Relaxed structures: R-3m Bi2Se3(0001) on Fd-3m Si(111)

7 cells of Bi2Se3(0001) on 9 of Si(111), with [1-540] along [10-1]; the film is strained by +5.0% and +5.0% in the plane and −5.6% along its normal. The learned potential PET-MAD placed the film on the substrate, for up to three pairs of terminations. DFT then relaxed up to 6 Å on each side of the interface, with the rest of the substrate held and the rest of the film rigid, and the same atoms of each slab alone.

The strained slab of R-3m Bi2Se3(0001) alone (42 Bi and 63 Se atoms), relaxed in r2SCAN+rVV10:
105
Lattice="11.5209 0 0 -5.7604 9.9774 0 0 0 38.4" pbc="T T F"
Se 3.512 1.323 6.723
Se 7.626 2.748 6.723
Se 0.22 4.174 6.723
Se 4.335 5.599 6.723
Se -3.072 7.025 6.723
Se 1.043 8.45 6.723
Se 5.158 9.875 6.723
Bi 8.448 0.375 8.158
Bi 1.042 1.8 8.158
Bi 5.157 3.225 8.158
Bi -2.25 4.651 8.158
Bi 1.865 6.076 8.158
Bi 5.98 7.501 8.158
Bi -1.427 8.927 8.158
Se 5.981 0.846 10.01
Se 10.095 2.272 10.01
Se 2.689 3.697 10.01
Se 6.804 5.122 10.01
Se -0.602 6.548 10.01
Se 3.512 7.973 10.01
Se -3.894 9.398 10.01
Bi 3.51 1.321 11.855
Bi 7.624 2.746 11.855
Bi 0.218 4.171 11.855
Bi 4.333 5.597 11.855
Bi -3.074 7.022 11.855
Bi 1.041 8.447 11.855
Bi 5.156 9.873 11.855
Se 8.448 0.369 13.305
Se 1.041 1.794 13.305
Se 5.156 3.22 13.305
Se -2.25 4.645 13.305
Se 1.864 6.071 13.305
Se 5.979 7.496 13.305
Se -1.427 8.921 13.305
Se 5.98 0.844 15.905
Se 10.095 2.27 15.905
Se 2.688 3.695 15.905
Se 6.803 5.12 15.905
Se -0.603 6.546 15.905
Se 3.511 7.971 15.905
Se -3.895 9.396 15.905
Bi 3.512 1.323 17.355
Bi 7.626 2.748 17.355
Bi 0.22 4.173 17.355
Bi 4.334 5.599 17.355
Bi -3.072 7.024 17.355
Bi 1.043 8.449 17.355
Bi 5.157 9.875 17.355
Se 8.448 0.369 19.2
Se 1.042 1.794 19.2
Se 5.156 3.219 19.2
Se -2.25 4.645 19.2
Se 1.865 6.07 19.2
Se 5.979 7.495 19.2
Se -1.427 8.921 19.2
Bi 5.979 0.846 21.045
Bi 10.093 2.271 21.045
Bi 2.687 3.696 21.045
Bi 6.801 5.122 21.045
Bi -0.605 6.547 21.045
Bi 3.51 7.972 21.045
Bi -3.897 9.398 21.045
Se 3.51 1.319 22.495
Se 7.625 2.745 22.495
Se 0.219 4.17 22.495
Se 4.333 5.596 22.495
Se -3.073 7.021 22.495
Se 1.041 8.446 22.495
Se 5.156 9.871 22.495
Se 8.449 0.369 25.096
Se 1.042 1.795 25.096
Se 5.157 3.22 25.096
Se -2.249 4.645 25.096
Se 1.865 6.071 25.096
Se 5.98 7.496 25.096
Se -1.426 8.921 25.096
Bi 5.98 0.848 26.545
Bi 10.095 2.273 26.545
Bi 2.689 3.698 26.545
Bi 6.803 5.123 26.545
Bi -0.603 6.549 26.545
Bi 3.512 7.974 26.545
Bi -3.895 9.4 26.545
Se 3.51 1.325 28.365
Se 7.625 2.75 28.365
Se 0.218 4.176 28.365
Se 4.333 5.601 28.365
Se -3.073 7.026 28.365
Se 1.041 8.451 28.365
Se 5.156 9.877 28.365
Bi 8.444 0.377 30.225
Bi 1.038 1.803 30.225
Bi 5.152 3.228 30.225
Bi -2.254 4.653 30.225
Bi 1.861 6.079 30.225
Bi 5.975 7.504 30.225
Bi -1.431 8.929 30.225
Se 5.975 0.854 31.645
Se 10.09 2.279 31.645
Se 2.684 3.705 31.645
Se 6.798 5.13 31.645
Se -0.608 6.556 31.645
Se 3.507 7.981 31.645
Se -3.9 9.406 31.645
